Relaxed point defects in Ga2ZnGeN4 (Pmn21)

Each is one defect in a periodic cell, named by the atoms that it adds and removes. Nearby atoms may have rearranged, and its site needn't be the most stable one. Unless it was free, the lattice is the bulk crystal's, which may come from another functional.

Ga in place of one Ge atom (Ga41Ge19N80Zn20, charge -1), relaxed in r2SCAN:
160
Lattice="12.7899 0 0 6.395 -5.4793 -10.3716 6.395 10.9587 -5.1858" pbc="T T T"
N 14.31 4.551 -14.912
N 17.677 4.569 -14.911
N 20.697 4.569 -14.91
N 24.063 4.552 -14.912
Zn 12.791 1.838 -12.961
Ge 15.991 1.797 -12.965
Zn 19.185 1.833 -12.954
Ge 22.379 1.797 -12.965
Ga 11.188 4.56 -12.969
Ga 14.393 4.56 -12.968
Ga 17.583 4.558 -12.964
Ga 20.789 4.558 -12.964
N 15.988 3.584 -12.407
N 22.383 3.584 -12.407
N 11.104 0.911 -12.318
N 14.476 0.911 -12.319
N 17.497 0.912 -12.321
N 20.873 0.912 -12.32
N 11.102 6.386 -12.313
N 14.481 6.385 -12.312
N 17.501 6.389 -12.318
N 20.871 6.388 -12.318
N 12.79 3.747 -12.248
N 19.185 3.749 -12.248
Ga 7.971 -4.559 -10.364
Ga 11.194 -4.556 -10.37
Ga 14.391 -4.556 -10.371
Ga 17.61 -4.558 -10.364
Zn 9.573 -1.835 -10.368
Ge 12.791 -1.797 -10.374
Zn 16.008 -1.833 -10.37
Ga 19.185 -1.808 -10.378
Ga 7.992 0.898 -10.365
Ga 11.189 0.916 -10.37
Ga 14.389 0.917 -10.37
Ga 17.585 0.899 -10.365
Zn 9.593 3.644 -10.368
Zn 15.987 3.644 -10.368
Ge 12.789 3.678 -10.375
Ge 19.185 3.673 -10.374
Ga 11.196 6.4 -10.374
Ga 14.383 6.4 -10.373
Ga 17.59 6.398 -10.374
Ga 20.779 6.399 -10.374
N 12.793 -3.584 -9.816
N 19.186 -3.641 -9.798
N 12.789 1.893 -9.818
N 19.184 1.896 -9.818
N 12.79 7.378 -9.814
N 19.185 7.375 -9.814
N 9.594 -3.756 -9.654
N 15.989 -3.754 -9.654
N 7.949 -0.889 -9.711
N 11.282 -0.914 -9.726
N 14.3 -0.913 -9.727
N 17.632 -0.889 -9.711
N 9.597 1.747 -9.657
N 15.981 1.748 -9.657
N 11.282 4.571 -9.724
N 14.298 4.571 -9.724
N 17.676 4.571 -9.725
N 20.694 4.572 -9.725
N 9.592 7.21 -9.655
N 15.988 7.209 -9.654
Ge 9.591 -3.68 -7.783
Ge 15.991 -3.679 -7.783
Zn 6.397 -3.637 -7.798
Zn 12.792 -3.639 -7.777
Ga 8 -0.917 -7.803
Ga 11.182 -0.925 -7.782
Ga 14.399 -0.925 -7.783
Ga 17.583 -0.917 -7.802
Zn 6.39 1.832 -7.783
Ge 9.587 1.801 -7.786
Zn 12.785 1.834 -7.779
Ge 15.987 1.801 -7.786
Ga 7.997 4.561 -7.78
Ga 11.187 4.56 -7.779
Ga 14.391 4.56 -7.779
Ga 17.581 4.561 -7.78
Ge 9.595 7.28 -7.783
Zn 12.792 7.32 -7.778
Ge 15.988 7.28 -7.782
Zn 19.187 7.318 -7.775
N 9.595 -1.9 -7.213
N 15.987 -1.9 -7.213
N 9.591 3.588 -7.225
N 15.988 3.588 -7.225
N 9.595 9.064 -7.224
N 15.988 9.064 -7.223
N 6.396 -1.728 -7.062
N 12.791 -1.73 -7.062
N 8.08 0.917 -7.126
N 11.098 0.907 -7.137
N 14.476 0.908 -7.138
N 17.494 0.915 -7.125
N 6.394 3.749 -7.063
N 12.789 3.746 -7.067
N 8.084 6.391 -7.131
N 11.106 6.393 -7.135
N 14.477 6.392 -7.135
N 17.499 6.391 -7.131
N 12.792 9.228 -7.06
N 19.186 9.226 -7.061
Ge 6.395 -1.796 -5.197
Zn 9.591 -1.838 -5.185
Ge 12.79 -1.798 -5.189
Zn 15.989 -1.838 -5.186
Ga 4.797 0.922 -5.187
Ga 7.992 0.922 -5.187
Ga 11.194 0.921 -5.19
Ga 14.385 0.92 -5.19
Zn 9.592 3.642 -5.187
Zn 15.985 3.642 -5.187
Ge 6.393 3.681 -5.189
Ge 12.789 3.68 -5.187
Ga 7.991 6.4 -5.185
Ga 11.196 6.399 -5.188
Ga 14.384 6.399 -5.187
Ga 17.589 6.4 -5.184
Zn 9.596 9.12 -5.184
Zn 15.987 9.119 -5.183
Ge 6.396 9.156 -5.185
Ge 12.791 9.16 -5.186
N 6.395 1.897 -4.628
N 12.79 1.89 -4.642
N 11.274 4.572 -4.556
N 14.305 4.572 -4.554
N 6.396 7.369 -4.628
N 12.791 7.376 -4.628
N 4.885 -0.908 -4.538
N 7.906 -0.908 -4.538
N 11.279 -0.911 -4.54
N 14.302 -0.911 -4.54
N 9.594 1.732 -4.47
N 15.985 1.732 -4.469
N 4.883 4.569 -4.541
N 7.905 4.57 -4.542
N 9.594 7.21 -4.47
N 15.986 7.209 -4.47
Ga 4.795 -0.917 -2.595
Ga 7.998 -0.917 -2.595
Ga 11.19 -0.916 -2.593
Ga 14.393 -0.915 -2.593
Ge 3.193 1.801 -2.593
Zn 6.392 1.841 -2.59
Ge 9.595 1.801 -2.593
Zn 12.787 1.854 -2.586
Ga 4.786 4.558 -2.592
Ga 8 4.558 -2.593
Ga 11.204 4.552 -2.595
Ga 14.373 4.552 -2.593
N 3.197 3.584 -2.042
N 9.59 3.585 -2.043
N 1.689 0.905 -1.947
N 4.709 0.91 -1.946
N 8.079 0.911 -1.946
N 11.098 0.905 -1.947
N 12.788 3.741 -1.934
N 6.394 3.75 -1.877
